Relaxed point defects in TiSbSc3Te3Rh4 (P-43m)

Each is one defect in a periodic cell, named by the atoms that it adds and removes. Nearby atoms may have rearranged, and its site needn't be the most stable one. Unless it was free, the lattice is the bulk crystal's, which may come from another functional.

One interstitial H atom (HRh36Sb9Sc27Te27Ti9, charge +1), loosely relaxed in r2SCAN+rVV10:
109
Lattice="0 -6.2153 -12.4306 -12.4306 0 6.2153 -6.2153 12.4306 0" pbc="T T T"
Rh -4.722 1.49 -10.939
Rh -7.703 4.722 -10.942
Sc -6.211 -3.107 -9.328
Sb -3.106 -3.106 -9.325
Te -6.211 0.004 -9.327
Sc -3.106 -0.002 -9.322
Sb -9.321 3.112 -9.328
Sc -6.213 3.11 -9.324
Sc -9.321 6.215 -9.324
Te -6.21 6.22 -9.328
Rh -7.701 -4.727 -7.714
Rh -10.931 -1.49 -7.708
Rh -4.721 -1.491 -7.708
Rh -7.702 1.494 -7.709
Rh -10.939 4.728 -7.707
Rh -4.712 4.727 -7.702
Rh -7.702 7.702 -7.704
Sc -9.314 -3.11 -6.257
Te -12.425 -3.105 -6.22
Te -6.208 -3.105 -6.225
Sc -3.105 -3.107 -6.215
Te -15.532 0.001 -6.21
Ti -12.424 0.001 -6.212
Te -9.318 0.011 -6.22
Ti -6.207 0.007 -6.226
Te -3.1 -0.005 -6.217
Sc -15.539 3.107 -6.211
Te -12.426 3.115 -6.215
Sc -9.319 3.115 -6.217
Te -6.208 3.113 -6.216
Sc -3.1 3.085 -6.213
Te -15.533 6.218 -6.227
Ti -12.43 6.215 -6.219
Te -9.32 6.221 -6.217
Ti -6.21 6.216 -6.217
Rh -10.929 -4.717 -4.73
Rh -13.917 -1.495 -4.723
Rh -7.693 -1.482 -4.737
Rh -1.484 -1.496 -4.727
Rh -10.935 1.5 -4.724
Rh -4.718 1.488 -4.727
Rh -13.923 4.725 -4.721
Rh -7.7 4.732 -4.727
Rh -10.945 7.707 -4.72
Sb -9.363 -3.001 -3.217
Sc -12.442 -3.108 -3.108
Sc -6.207 -3.094 -3.12
Te -12.424 0.005 -3.114
Sc -9.314 0.043 -3.107
Te -6.208 0.01 -3.111
Sc -3.103 -0.002 -3.108
Sb -15.533 3.099 -3.106
Sc -12.43 3.111 -3.104
Sb -9.318 3.132 -3.11
Sc -6.209 3.115 -3.109
Sb -3.098 3.105 -3.104
Sc -15.563 6.177 -3.145
Te -12.44 6.227 -3.102
Sc -9.323 6.224 -3.106
Te -6.207 6.221 -3.108
Sb -9.316 9.327 -3.112
Sc -6.211 9.323 -3.108
H -15.623 7.914 -1.697
Rh -10.928 -1.488 -1.503
Rh -4.73 -1.498 -1.495
Rh -13.915 1.483 -1.488
Rh -7.702 1.499 -1.494
Rh -1.484 1.481 -1.487
Rh -10.948 4.737 -1.481
Rh -4.717 4.726 -1.49
Rh -14.02 7.722 -1.509
Rh -7.703 7.707 -1.493
Te -12.423 -3.106 -0.005
Ti -12.426 -0.005 0
Te -9.314 0.011 -0.006
Ti -6.213 0.001 -0.004
Te -3.105 -0.002 -0.004
Te -12.422 3.1 -0.001
Sc -9.32 3.114 -0.002
Te -6.207 3.113 -0.003
Sc -3.104 3.105 0.002
Ti -12.425 6.201 0.014
Te -9.313 6.221 -0.003
Ti -6.21 6.216 -0.001
Te -12.44 9.317 -0.01
Sc -9.324 9.322 -0.003
Te -6.21 9.325 -0.002
Sc -15.561 9.359 0.036
Ti -6.213 12.426 -0.002
Te -15.528 6.151 0.065
Rh -10.934 1.484 1.488
Rh -4.723 1.486 1.485
Rh -13.894 4.704 1.509
Rh -7.701 4.725 1.487
Rh -17.141 7.7 1.489
Rh -10.948 7.695 1.482
Rh -13.921 10.935 1.487
Te -12.423 -0.001 3.104
Sc -9.321 -0.002 3.105
Te -6.21 0.001 3.101
Sc -12.418 3.097 3.116
Sb -9.315 3.113 3.092
Sc -15.53 6.213 3.132
Te -12.422 6.218 3.116
Sc -9.319 6.218 3.105
Sb -15.53 9.325 3.117
Sc -12.429 9.322 3.109
Rh -13.915 7.704 4.732
Rh -17.152 10.938 4.724

One interstitial H atom (HRh36Sb9Sc27Te27Ti9, charge -1), relaxed in r2SCAN+rVV10:
109
Lattice="0 -6.2153 -12.4306 -12.4306 0 6.2153 -6.2153 12.4306 0" pbc="T T T"
Rh -4.724 1.49 -10.945
Rh -7.712 4.717 -10.942
Sc -6.213 -3.111 -9.332
Sb -3.105 -3.099 -9.329
Sc -9.321 -0.004 -9.316
Te -6.209 0.008 -9.326
Sc -3.104 0.014 -9.327
Sb -9.322 3.111 -9.326
Sc -6.211 3.112 -9.325
Sc -9.322 6.216 -9.324
Te -6.211 6.21 -9.32
Rh -7.689 -4.74 -7.737
Rh -10.928 -1.498 -7.696
Rh -4.711 -1.479 -7.719
Rh -7.703 1.498 -7.71
Rh -10.938 4.724 -7.707
Rh -4.716 4.733 -7.716
Rh -7.706 7.705 -7.706
Te -12.415 -3.102 -6.221
Te -6.183 -3.087 -6.245
Sc -3.101 -3.109 -6.215
Te -0.004 -3.101 -6.211
Ti -12.42 -0.007 -6.211
Te -9.323 -0.002 -6.224
Ti -6.214 0.022 -6.216
Te -3.106 0.011 -6.218
Sc -15.536 3.099 -6.217
Te -12.423 3.109 -6.225
Sc -9.323 3.106 -6.215
Te -6.206 3.119 -6.224
Te -15.548 6.195 -6.237
Ti -12.461 6.244 -6.186
Te -9.317 6.209 -6.224
Ti -6.213 6.217 -6.222
Sc -9.208 -3.216 -6.078
Rh -10.995 -4.738 -4.726
Rh -13.919 -1.488 -4.726
Rh -1.501 -1.49 -4.719
Rh -7.692 -1.424 -4.733
Rh -10.939 1.49 -4.724
Rh -4.723 1.499 -4.723
Rh -13.914 4.695 -4.733
Rh -7.7 4.719 -4.726
Rh -10.91 7.692 -4.738
H -14.094 7.951 -4.579
Sc -15.459 6.322 -3.19
Sc -12.559 9.224 -3.214
Sc -12.447 -3.108 -3.107
Sb -9.374 -3.053 -3.055
Te -12.432 0.009 -3.104
Sc -9.321 0.019 -3.107
Te -6.205 -0.001 -3.101
Sc -3.116 -0.002 -3.105
Sb -15.536 3.138 -3.112
Sc -12.431 3.102 -3.109
Sb -9.317 3.113 -3.106
Sc -6.215 3.106 -3.106
Sb -3.102 3.112 -3.109
Te -12.41 6.199 -3.098
Sc -9.316 6.215 -3.11
Te -6.214 6.216 -3.109
Sb -9.349 9.324 -3.11
Sc -6.229 9.32 -3.108
Rh -10.965 -1.466 -1.464
Rh -4.734 -1.501 -1.499
Rh -13.925 1.501 -1.488
Rh -7.705 1.49 -1.484
Rh -1.496 1.488 -1.489
Rh -10.931 4.716 -1.483
Rh -4.723 4.724 -1.49
Rh -7.709 7.699 -1.49
Rh -13.922 7.695 -1.439
Ti -12.447 0.016 0.018
Te -9.326 0.008 0.006
Ti -6.22 -0.011 -0.005
Te -3.113 -0.007 -0.01
Ti -0.019 -0.005 0.001
Sc -15.54 3.115 -0.003
Te -12.426 3.112 0.005
Sc -9.32 3.106 0.015
Te -6.208 3.107 -0.002
Sc -3.103 3.106 0
Te -15.543 6.211 -0.005
Ti -12.432 6.212 0.018
Te -9.319 6.213 0.004
Ti -6.215 6.212 0
Sc -15.542 9.322 0.017
Te -12.423 9.325 -0.012
Sc -9.331 9.319 -0.005
Te -6.217 9.323 -0.005
Rh -10.942 1.494 1.504
Rh -4.718 1.485 1.485
Rh -13.921 4.722 1.498
Rh -7.7 4.722 1.493
Rh -17.161 7.702 1.493
Rh -10.938 7.7 1.495
Rh -13.921 10.935 1.489
Te -12.433 0 3.111
Sc -9.319 0.001 3.102
Sc -12.425 3.108 3.12
Sb -9.315 3.112 3.136
Sc -15.537 6.215 3.107
Te -12.417 6.209 3.116
Sb -15.537 9.323 3.106
Sc -12.43 9.32 3.105
Te -12.418 12.425 3.101
Rh -13.917 7.699 4.72
Rh -17.161 10.928 4.715
Te -15.532 6.218 6.212

One interstitial H atom (HRh36Sb9Sc27Te27Ti9, atomic moments summing to 0.7 μB), relaxed in r2SCAN+rVV10:
109
Lattice="0 -6.2153 -12.4306 -12.4306 0 6.2153 -6.2153 12.4306 0" pbc="T T T"
Ti -6.218 6.215 -12.425
Rh -4.724 1.491 -10.944
Rh -7.708 4.722 -10.942
Sc -6.213 -3.109 -9.332
Sb -3.108 -3.102 -9.33
Te -6.212 0.007 -9.331
Sc -3.106 0.008 -9.328
Sb -9.323 3.111 -9.328
Sc -6.215 3.109 -9.326
Sc -9.324 6.215 -9.323
Te -6.214 6.214 -9.322
Rh -7.696 -4.726 -7.706
Rh -10.936 -1.499 -7.702
Rh -4.715 -1.48 -7.718
Rh -7.706 1.495 -7.711
Rh -10.94 4.723 -7.707
Rh -4.724 4.722 -7.709
Rh -7.707 7.705 -7.706
Te -12.426 -3.107 -6.219
Sc -9.289 -3.127 -6.185
Te -6.18 -3.094 -6.244
Sc -3.102 -3.108 -6.216
Ti -12.428 -0.003 -6.216
Te -9.331 0.007 -6.229
Ti -6.215 0.011 -6.223
Te -3.102 0.005 -6.22
Sc -15.536 3.108 -6.212
Te -12.429 3.112 -6.218
Sc -9.325 3.108 -6.215
Te -6.212 3.111 -6.22
Sc -3.108 3.107 -6.215
Te -15.538 6.221 -6.212
Ti -12.431 6.221 -6.209
Te -9.316 6.212 -6.222
Ti -6.215 6.213 -6.216
Te -6.213 9.32 -6.213
Rh -7.696 -1.452 -4.753
Rh -10.956 -4.72 -4.711
Rh -13.921 -1.49 -4.728
Rh -1.491 -1.492 -4.723
Rh -10.941 1.49 -4.724
Rh -4.724 1.49 -4.727
Rh -13.917 4.725 -4.722
Rh -7.702 4.719 -4.725
Rh -10.927 7.696 -4.735
H -7.837 -4.093 -4.325
Sc -12.485 9.273 -3.158
Sc -12.454 -3.107 -3.107
Sb -9.348 -3.097 -3.084
Te -12.428 0.005 -3.113
Sc -9.319 0.01 -3.112
Te -6.205 -0.005 -3.104
Sc -3.11 -0.004 -3.11
Sb -15.534 3.118 -3.11
Sc -12.431 3.108 -3.106
Sb -9.319 3.112 -3.108
Sc -6.215 3.103 -3.106
Sb -3.105 3.108 -3.108
Sc -15.522 6.229 -3.112
Te -12.415 6.21 -3.099
Sc -9.319 6.215 -3.108
Te -6.215 6.217 -3.107
Sb -9.33 9.325 -3.111
Sc -6.22 9.324 -3.101
Rh -10.955 -1.479 -1.476
Rh -4.727 -1.498 -1.496
Rh -13.92 1.491 -1.49
Rh -7.707 1.485 -1.49
Rh -1.493 1.484 -1.487
Rh -10.936 4.72 -1.484
Rh -4.725 4.722 -1.491
Rh -7.707 7.703 -1.489
Rh -13.927 7.683 -1.449
Ti -12.436 0.006 0.009
Te -9.32 0.004 0.003
Ti -6.219 -0.01 -0.004
Te -3.109 -0.004 -0.005
Te -12.425 3.107 0.002
Sc -9.322 3.106 0.006
Te -6.212 3.105 -0.005
Sc -3.109 3.106 -0.002
Te -15.547 6.206 0.008
Ti -12.433 6.209 0.013
Te -9.32 6.215 0.002
Ti -6.215 6.213 -0.002
Sc -15.537 9.318 0.019
Te -12.424 9.326 -0.008
Sc -9.328 9.316 -0.002
Te -6.213 9.324 -0.003
Rh -10.94 1.487 1.497
Rh -4.723 1.484 1.485
Rh -13.92 4.716 1.498
Rh -7.702 4.721 1.49
Rh -17.16 7.704 1.496
Rh -10.941 7.7 1.494
Rh -13.922 10.936 1.491
Te -12.427 -0.001 3.111
Sc -9.319 0.002 3.112
Te -6.21 0 3.105
Sc -12.429 3.102 3.114
Sb -9.317 3.111 3.115
Sc -15.54 6.213 3.11
Te -12.425 6.213 3.112
Sc -9.321 6.212 3.108
Sb -15.536 9.326 3.11
Sc -12.432 9.321 3.108
Rh -13.92 7.702 4.724
Rh -17.152 10.941 4.729
Te -15.537 6.219 6.212
